Relaxed surfaces of CaNdAlO4 (Cmcm)

Miller indices refer to the conventional cell with roughly a = 5.2 Å, b = 12.1 Å, c = 5.2 Å. A slab's termination, or an adsorbate's site, needn't be the most stable one. Unless it was free, the lattice is the bulk crystal's, which may come from another functional.

A (010) slab (4 Al, 4 Ca, 4 Nd and 16 O atoms), relaxed in r2SCAN+rVV10:
28
Lattice="5.1908 0 0 0 5.1949 0 0 0 25.5844" pbc="T T F"
O 2.595 1.299 7.777
O 0 3.896 7.79
Nd 0 1.299 8.071
Ca 2.595 3.896 8.062
Al 2.595 1.299 9.718
O 1.295 0.009 9.767
O 3.896 0.009 9.767
O 1.295 2.589 9.767
O 3.896 2.589 9.767
Al 0 3.896 9.757
Ca 0 1.299 11.517
Nd 2.595 3.896 11.47
O 2.595 1.299 11.787
O 0 3.896 11.758
O 0 1.299 13.826
O 2.595 3.896 13.797
Nd 2.595 1.299 14.115
Ca 0 3.896 14.067
Al 0 1.299 15.827
O 1.295 2.606 15.818
O 3.896 2.606 15.818
O 1.295 5.186 15.818
O 3.896 5.186 15.818
Al 2.595 3.896 15.866
Ca 2.595 1.299 17.522
Nd 0 3.896 17.513
O 0 1.299 17.794
O 2.595 3.896 17.807

A (001) slab (8 Al, 8 Ca, 8 Nd and 32 O atoms), relaxed in r2SCAN+rVV10:
56
Lattice="5.1908 0 0 0 12.0851 0 0 0 25.9098" pbc="T T F"
O 0.977 3.016 7.986
O 1.619 9.058 7.986
O 2.737 1.131 9.013
O 5.049 7.174 9.013
Nd 5.166 1.299 9.078
Al 2.39 3.028 9.094
Ca 0.03 4.824 9.052
Nd 2.621 7.341 9.078
Al 0.205 9.071 9.094
Ca 2.565 10.866 9.052
O 2.497 4.978 9.179
O 0.098 11.021 9.179
O 3.984 3.117 10.122
O 3.802 9.16 10.122
O 1.381 2.901 10.562
O 1.214 8.943 10.562
O 5.104 1.021 11.638
Nd 2.572 4.723 11.64
O 0.029 5.005 11.643
O 2.682 7.063 11.638
Nd 0.023 10.765 11.64
O 2.566 11.047 11.643
Ca 2.611 1.258 11.67
Al 5.151 3.047 11.652
Ca 5.175 7.301 11.67
Al 2.636 9.09 11.652
O 3.742 3.012 12.805
O 4.044 9.054 12.805
O 1.147 3.031 13.105
O 1.448 9.073 13.105
Ca 0.016 4.784 14.24
Ca 2.58 10.827 14.24
O 2.625 1.038 14.267
Nd 5.167 1.32 14.27
Al 2.555 2.995 14.258
O 2.508 5.022 14.272
O 5.162 7.081 14.267
Nd 2.619 7.362 14.27
Al 0.04 9.038 14.258
O 0.087 11.064 14.272
O 3.977 3.142 15.348
O 3.81 9.184 15.348
O 1.388 2.925 15.788
O 1.207 8.968 15.788
O 5.092 1.064 16.73
O 2.694 7.107 16.73
Al 4.986 3.014 16.816
Nd 2.57 4.744 16.832
Al 2.801 9.057 16.816
Nd 0.025 10.786 16.832
Ca 2.625 1.219 16.858
O 0.141 4.911 16.897
Ca 5.161 7.261 16.858
O 2.454 10.954 16.897
O 3.572 3.027 17.924
O 4.214 9.07 17.924

A (100) slab (8 Al, 8 Ca, 8 Nd and 32 O atoms), relaxed in r2SCAN+rVV10:
56
Lattice="5.1949 0 0 0 12.0851 0 0 0 25.9016" pbc="T T F"
O 2.857 3.057 7.987
O 0.26 9.028 7.987
Ca 3.825 1.219 9.026
O 1.118 4.939 9.034
O 3.715 7.146 9.034
Ca 1.227 10.866 9.026
Al 1.45 2.976 9.098
Nd 3.846 4.752 9.106
Nd 1.249 7.333 9.106
Al 4.048 9.109 9.098
O 1.328 1.079 9.176
O 3.926 11.006 9.176
O 5.055 2.94 10.115
O 2.457 9.145 10.115
O 2.473 3.126 10.562
O 5.07 8.959 10.562
Nd 1.29 1.316 11.629
Al 3.909 3.044 11.65
O 3.956 5.012 11.622
O 1.358 7.073 11.622
Al 1.312 9.041 11.65
Nd 3.887 10.769 11.629
O 3.863 1.032 11.659
Ca 1.261 4.783 11.679
Ca 3.859 7.302 11.679
O 1.265 11.053 11.659
O 0.126 3.031 12.802
O 2.724 9.055 12.802
O 2.724 3.012 13.1
O 0.126 9.073 13.1
Ca 3.859 1.26 14.223
O 1.265 5.011 14.242
O 3.863 7.075 14.242
Ca 1.261 10.825 14.223
O 1.358 1.03 14.28
Al 1.312 2.998 14.252
Nd 3.887 4.727 14.273
Nd 1.29 7.358 14.273
Al 3.909 9.087 14.252
O 3.956 11.055 14.28
O 5.07 2.917 15.34
O 2.473 9.168 15.34
O 2.457 3.102 15.787
O 5.055 8.983 15.787
O 3.926 4.964 16.726
O 1.328 7.121 16.726
Nd 1.249 1.291 16.796
Al 4.048 3.066 16.804
Al 1.45 9.019 16.804
Nd 3.846 10.794 16.796
O 3.715 1.104 16.868
Ca 1.227 4.824 16.876
Ca 3.825 7.262 16.876
O 1.118 10.981 16.868
O 0.26 2.985 17.915
O 2.857 9.1 17.915

A (021) slab (6 Al, 6 Ca, 6 Nd and 24 O atoms), relaxed in r2SCAN+rVV10:
42
Lattice="5.1908 0 0 -2.5954 7.9687 0 0 0 27.3378" pbc="T T F"
O 1.835 0.539 7.758
Ca 0.012 6.494 8
O 2.275 6.412 8.374
Al 2.555 1.425 9.005
O 3.985 2.328 9.391
O -0.151 4.862 9.541
Nd 2.554 4.594 9.664
Nd 0.063 0.206 9.776
O 1.368 2.444 9.766
O 2.719 0.06 10.203
Al -0.055 3.262 10.566
O 2.656 6.398 11.381
Ca -0.017 6.197 11.59
O 3.782 3.88 11.66
O 1.193 4.096 11.706
Ca 2.541 1.859 11.926
O -0.025 1.62 11.998
Al 2.567 4.812 12.699
O 2.517 0.081 13.391
O -1.268 5.617 13.638
Nd 2.574 7.829 13.566
O 1.327 5.739 13.7
Nd -0.022 3.527 13.771
O 2.517 3.305 13.947
Al -0.028 6.543 14.638
O -0.025 1.767 15.34
Ca 2.541 1.528 15.412
O -1.402 7.259 15.632
Ca 2.578 5.158 15.748
O 1.187 7.475 15.678
O 0.061 4.957 15.956
Al 5.136 0.124 16.772
O 2.719 3.326 17.135
O 1.368 0.943 17.572
Nd 0.063 3.18 17.562
Nd -0.041 6.761 17.673
O 2.444 6.494 17.797
O 3.985 1.058 17.946
Al 2.555 1.962 18.332
O -0.32 4.944 18.963
Ca 2.607 4.861 19.338
O 1.835 2.847 19.58
